Relaxed surfaces of Sc3SeS2 (P63/mmc)

Miller indices refer to the conventional cell with roughly a = 3.7 Å, c = 18.7 Å. A slab's termination, or an adsorbate's site, needn't be the most stable one. Unless it was free, the lattice is the bulk crystal's, which may come from another functional.

A (10-10) slab (16 S, 24 Sc and 8 Se atoms), relaxed in r2SCAN:
48
Lattice="3.7168 0 0 0 18.5812 0 0 0 30.9942" pbc="T T F"
Se 0 13.936 7.576
Sc 1.858 12.33 8.805
Sc 1.858 15.542 8.805
S 0 10.715 9.549
S 0 17.157 9.549
Sc 1.858 9.477 10.867
Se 1.858 13.936 10.88
Sc 1.858 18.395 10.867
S 0 1.524 11.603
S 0 7.767 11.603
Sc 0 12.142 11.812
Sc 0 15.73 11.812
Sc 1.858 2.794 12.824
Sc 1.858 6.497 12.824
S 1.858 10.828 12.941
S 1.858 17.044 12.941
Se 0 4.645 13.712
Sc 0 9.315 13.856
Sc 0 18.557 13.856
Se 0 13.936 13.973
S 1.858 1.467 14.932
S 1.858 7.824 14.932
Sc 1.858 12.239 15.057
Sc 1.858 15.633 15.057
Sc 0 2.948 15.937
Sc 0 6.343 15.937
S 0 10.757 16.062
S 0 17.114 16.062
Se 1.858 4.645 17.022
Sc 1.858 0.024 17.139
Sc 1.858 9.266 17.139
Se 1.858 13.936 17.282
S 0 1.537 18.053
S 0 7.753 18.053
Sc 0 12.084 18.17
Sc 0 15.788 18.17
Sc 1.858 2.851 19.182
Sc 1.858 6.439 19.182
S 1.858 10.814 19.391
S 1.858 17.058 19.391
Sc 0 0.186 20.128
Se 0 4.645 20.114
Sc 0 9.104 20.128
S 1.858 1.424 21.445
S 1.858 7.866 21.445
Sc 0 3.039 22.19
Sc 0 6.251 22.19
Se 1.858 4.645 23.418

A (10-11) slab (16 S, 24 Sc and 8 Se atoms), relaxed in r2SCAN with the first 28 atoms held:
48
Lattice="3.7168 0 0 1.8584 18.8579 0 0 0 30.9915" pbc="T T F"
S 1.858 15.929 11.923
Se 3.717 12.633 12.441
S 1.858 6.408 12.452
Sc 3.717 1.408 12.674
Sc 1.858 10.746 13.203
Sc 3.717 17.21 13.234
Sc 3.717 4.816 13.265
Sc 1.858 14.153 13.793
Se 1.858 2.929 14.027
S 3.717 9.153 14.016
S 1.858 18.491 14.545
Sc 1.858 7.506 14.82
S 3.717 15.379 15.095
S 3.717 5.859 15.623
Se 1.858 12.083 15.612
Sc 1.858 0.859 15.846
Sc 1.858 4.266 16.436
Sc 3.717 10.196 16.375
Sc 1.858 16.66 16.405
Sc 3.717 13.604 16.965
Se 3.717 2.379 17.198
S 1.858 8.604 17.188
S 3.717 17.941 17.716
Sc 3.717 6.957 17.991
S 1.858 14.83 18.266
S 1.858 5.309 18.795
Se 3.717 11.534 18.784
Sc 3.717 0.309 19.018
Sc 1.858 15.292 7.922
S 3.717 16.759 8.678
Se 1.858 13.001 9.151
Sc 3.717 11.253 10.245
Sc 1.858 17.678 10.192
Sc 3.717 14.731 10.477
S 1.858 9.588 10.734
S 1.858 0.331 11.29
Sc 3.717 8.159 11.804
Sc 1.858 9.691 19.386
Sc 3.717 16.255 19.474
Sc 3.717 3.801 19.645
Se 1.858 1.884 20.237
S 3.717 8.175 20.446
Sc 1.858 6.357 21.01
S 1.858 17.302 20.969
Sc 3.717 18.795 21.984
S 3.717 4.897 22.092
Sc 1.858 3.143 22.535
Se 3.717 1.336 23.456

A (10-12) slab (16 S, 24 Sc and 8 Se atoms), relaxed in r2SCAN:
48
Lattice="3.7168 0 0 0 19.6648 0 0 0 29.9891" pbc="T T F"
Sc 1.858 14.314 7.909
Se 1.858 11.877 8.802
S 0 15.633 8.875
Sc 0 10.006 9.654
S 1.858 8.288 9.825
Sc 0 13.372 10.347
Sc 1.858 16.259 10.534
Sc 0 6.743 10.699
S 1.858 4.869 10.858
Sc 0 3.23 11.644
Se 1.858 1.319 11.829
S 0 17.545 11.838
Se 0 11.057 12.045
S 1.858 14.264 12.018
Sc 1.858 9.06 12.391
S 0 7.406 13.075
Sc 1.858 18.572 13.257
Sc 1.858 5.622 13.465
Sc 0 15.42 13.491
Sc 1.858 12.333 13.637
S 0 3.887 14.023
Sc 1.858 2.149 14.449
Se 0 0.167 14.898
S 1.858 16.527 14.896
Se 1.858 10.014 15.091
S 0 13.319 15.093
Sc 0 8.032 15.54
S 1.858 6.294 15.966
Sc 0 17.512 16.352
Sc 0 4.559 16.524
Sc 1.858 14.426 16.498
Sc 0 11.274 16.732
S 1.858 2.775 16.914
Sc 0 1.121 17.598
Se 1.858 18.788 17.944
S 0 15.582 17.971
Se 0 8.862 18.16
S 1.858 12.3 18.151
Sc 1.858 6.951 18.345
S 0 5.312 19.131
Sc 1.858 3.438 19.29
Sc 0 13.587 19.455
Sc 1.858 16.473 19.642
S 0 1.893 20.164
Sc 1.858 0.175 20.335
S 1.858 14.213 21.114
Se 0 17.969 21.187
Sc 0 15.532 22.08

A (20-21) slab (28 S, 42 Sc and 14 Se atoms), relaxed in r2SCAN with the first 52 atoms held:
84
Lattice="3.7168 0 0 1.8584 37.3015 0 0 0 30.5177" pbc="T T F"
S 1.858 16.568 11.849
Sc 3.717 30.303 11.962
Sc 3.717 8.7 12.245
Sc 1.858 20.954 12.229
Sc 3.717 33.748 12.26
Sc 1.858 24.4 12.527
S 1.858 0.832 12.64
Se 3.717 13.328 12.646
S 1.858 28.785 12.907
Sc 3.717 17.956 13.046
S 1.858 7.127 13.185
Se 3.717 22.584 13.447
S 1.858 35.08 13.453
Sc 1.858 11.513 13.565
Sc 3.717 2.165 13.832
Sc 3.717 27.212 13.848
Sc 1.858 14.958 13.864
Sc 3.717 5.61 14.131
S 1.858 19.344 14.244
Se 3.717 31.84 14.249
S 3.717 9.996 14.511
Sc 3.717 36.468 14.65
S 1.858 25.639 14.789
Se 1.858 3.795 15.051
S 3.717 16.291 15.056
Sc 1.858 30.025 15.169
Sc 3.717 20.676 15.436
Sc 1.858 8.423 15.451
Sc 1.858 33.47 15.467
Sc 3.717 24.122 15.734
S 3.717 0.555 15.847
Se 1.858 13.051 15.852
S 3.717 28.508 16.114
Sc 1.858 17.679 16.253
S 3.717 6.849 16.392
Se 1.858 22.307 16.654
S 3.717 34.802 16.659
Sc 3.717 11.235 16.772
Sc 1.858 1.887 17.039
Sc 3.717 14.681 17.071
Sc 1.858 26.935 17.055
Sc 1.858 5.332 17.338
S 3.717 19.067 17.45
Se 1.858 31.563 17.456
S 1.858 9.718 17.718
Sc 1.858 36.19 17.857
S 3.717 25.361 17.996
Se 3.717 3.517 18.257
S 1.858 16.013 18.263
Sc 3.717 29.747 18.375
Sc 1.858 20.399 18.643
Sc 3.717 8.145 18.658
Sc 1.858 15.597 7.912
Se 3.717 32.385 7.901
S 3.717 17.126 8.537
Sc 1.858 30.67 8.979
Se 1.858 13.416 9.332
Sc 1.858 33.891 9.258
S 3.717 28.984 9.601
Sc 1.858 18.163 9.968
S 3.717 35.452 10.155
Sc 3.717 15.259 10.499
Sc 3.717 11.77 10.569
Sc 1.858 27.593 10.778
S 3.717 19.759 10.943
S 1.858 10.128 11.163
Se 1.858 32.107 11.166
S 3.717 25.834 11.454
Sc 1.858 36.608 11.56
Sc 1.858 23.93 18.969
S 1.858 0.143 19.189
Sc 3.717 17.555 19.353
S 1.858 28.33 19.464
Se 3.717 22.07 19.727
S 1.858 6.679 19.758
Sc 3.717 1.706 20.108
Sc 3.717 26.568 20.134
Sc 3.717 4.98 20.395
S 1.858 18.706 20.75
S 1.858 25.202 21.33
Se 1.858 3.239 21.452
Sc 3.717 20.273 21.631
Sc 3.717 23.504 21.921
Se 1.858 21.781 22.99
